Relaxed crystal structures

K2CdCl2F2 (I4/mmm), relaxed in r2SCAN:
{"group": "I4/mmm", "cell": {"a": 4.478, "c": 15.442}, "sites": [["K", "4e", 0, 0, 0.3727], ["Cd", "2a", 0, 0, 0], ["Cl", "4e", 0, 0, 0.166], ["F", "4c", 0, 0.5, 0]]}

Na2CdZnF6 (R3), relaxed in r2SCAN:
{"group": "R3", "cell": {"a": 5.593, "c": 14.499}, "sites": [["Na", "3a", 0, 0, 0.285], ["Na", "3a", 0, 0, 0.7878], ["Cd", "3a", 0, 0, 0.0016], ["Zn", "3a", 0, 0, 0.4982], ["F", "9b", 0.0628, 0.3716, 0.0732], ["F", "9b", 0.6653, 0.9499, 0.5669]]}

NaCdF3 (R-3), relaxed in r2SCAN:
{"group": "R-3", "cell": {"a": 5.776, "c": 15.414}, "sites": [["Na", "6c", 0, 0, 0.2964], ["Cd", "3a", 0, 0, 0], ["Cd", "3b", 0, 0, 0.5], ["F", "18f", 0.0227, 0.3864, 0.2595]]}

Na4Cd3ZnF12 (R3), relaxed in r2SCAN:
{"group": "R3", "cell": {"a": 5.651, "c": 29.643}, "sites": [["Na", "3a", 0, 0, 0.1473], ["Na", "3a", 0, 0, 0.3952], ["Na", "3a", 0, 0, 0.6415], ["Na", "3a", 0, 0, 0.895], ["Cd", "3a", 0, 0, -0.0018], ["Zn", "3a", 0, 0, 0.2499], ["Cd", "3a", 0, 0, 0.5036], ["Cd", "3a", 0, 0, 0.7501], ["F", "9b", 0.9549, 0.6365, 0.0325], ["F", "9b", 0.3355, 0.0488, 0.282], ["F", "9b", 0.9387, 0.6279, 0.5379], ["F", "9b", 0.3626, 0.0453, 0.7854]]}

Na2CdZnF6 (R3), relaxed in LDA:
{"group": "R3", "cell": {"a": 5.501, "c": 14.211}, "sites": [["Na", "3a", 0, 0, 0.285], ["Na", "3a", 0, 0, 0.788], ["Cd", "3a", 0, 0, 0.0022], ["Zn", "3a", 0, 0, 0.4988], ["F", "9b", 0.0617, 0.3732, 0.073], ["F", "9b", 0.6641, 0.9511, 0.5669]]}

K3Cd2F7 (Cmc21), relaxed in r2SCAN:
{"group": "Cmc2_1", "cell": {"a": 21.854, "b": 6.107, "c": 6.191}, "sites": [["K", "4a", 0, 0.2431, 0.04], ["K", "8b", 0.1882, 0.2428, 0.9542], ["Cd", "8b", 0.099, 0.7502, -0.0027], ["F", "4a", 0, 0.6746, 0.9745], ["F", "8b", 0.1976, 0.8158, 0.0226], ["F", "8b", 0.1126, 0.4573, 0.2063], ["F", "8b", 0.0824, 0.0417, 0.7881]]}

Na2MgCdF6 (R3), relaxed in r2SCAN:
{"group": "R3", "cell": {"a": 5.566, "c": 14.388}, "sites": [["Na", "3a", 0, 0, 0.285], ["Na", "3a", 0, 0, 0.7887], ["Cd", "3a", 0, 0, 0.0033], ["Mg", "3a", 0, 0, 0.4991], ["F", "9b", 0.0683, 0.3729, 0.0775], ["F", "9b", 0.6712, 0.9486, 0.5693]]}

Li2CdZnF6 (R3), relaxed in r2SCAN:
{"group": "R3", "cell": {"a": 5.211, "c": 14.02}, "sites": [["Li", "3a", 0, 0, 0.28], ["Li", "3a", 0, 0, 0.7847], ["Cd", "3a", 0, 0, -0.0028], ["Zn", "3a", 0, 0, 0.4891], ["F", "9b", 0.02, 0.3963, 0.0558], ["F", "9b", 0.6483, 0.9897, 0.5508]]}

Li2CdZnF6 (R-3), relaxed in r2SCAN:
{"group": "R-3", "cell": {"a": 5.31, "c": 14.232}, "sites": [["Li", "6c", 0, 0, 0.2969], ["Cd", "3a", 0, 0, 0], ["Zn", "3b", 0, 0, 0.5], ["F", "18f", 0.0409, 0.3575, 0.2546]]}

Na2CdZnF6 (R-3), relaxed in r2SCAN:
{"group": "R-3", "cell": {"a": 5.558, "c": 15.168}, "sites": [["Na", "6c", 0, 0, 0.2079], ["Cd", "3a", 0, 0, 0], ["Zn", "3b", 0, 0, 0.5], ["F", "18f", 0.0595, 0.3332, 0.0941]]}

LiCdGaF6 (P-31c), relaxed in r2SCAN:
{"group": "P-31c", "cell": {"a": 5.066, "c": 9.533}, "sites": [["Li", "2c", "1/3", "2/3", 0.25], ["Cd", "2b", 0, 0, 0], ["Ga", "2d", "2/3", "1/3", 0.25], ["F", "12i", 0.0158, 0.3654, 0.639]]}

Na2CdZnF6 (P21/c), relaxed in r2SCAN:
{"group": "P2_1/n", "cell": {"a": 5.502, "b": 5.772, "c": 7.98, "beta": 89.59}, "sites": [["Zn", "2a", 0, 0, 0], ["Cd", "2d", 0, 0, 0.5], ["Na", "4e", 0.5195, 0.9362, 0.2492], ["F", "4e", 0.1276, 0.0595, 0.2368], ["F", "4e", 0.7022, 0.1823, 0.0635], ["F", "4e", 0.1755, 0.2941, 0.9287]]}

Na2CdZnF6 (R3), relaxed in r2SCAN:
{"group": "R3", "cell": {"a": 5.568, "c": 14.761}, "sites": [["Na", "3a", 0, 0, 0.36], ["Na", "3a", 0, 0, 0.6441], ["Cd", "3a", 0, 0, 0.1501], ["Zn", "3a", 0, 0, 0.8535], ["F", "9b", 0.3303, 0.0444, 0.2526], ["F", "9b", 0.7188, 1.0084, 0.7624]]}

Na2CdZnF6 (P21/c), relaxed in r2SCAN:
{"group": "P2_1/c", "cell": {"a": 5.347, "b": 7.68, "c": 6.331, "beta": 107.41}, "sites": [["Na", "4e", 0.4904, 0.2415, 0.3736], ["Cd", "2a", 0, 0, 0], ["Zn", "2c", 0, 0, 0.5], ["F", "4e", 0.172, 0.2365, 0.5429], ["F", "4e", 0.2605, 0.5663, 0.8348], ["F", "4e", 0.27, 0.5639, 0.3003]]}
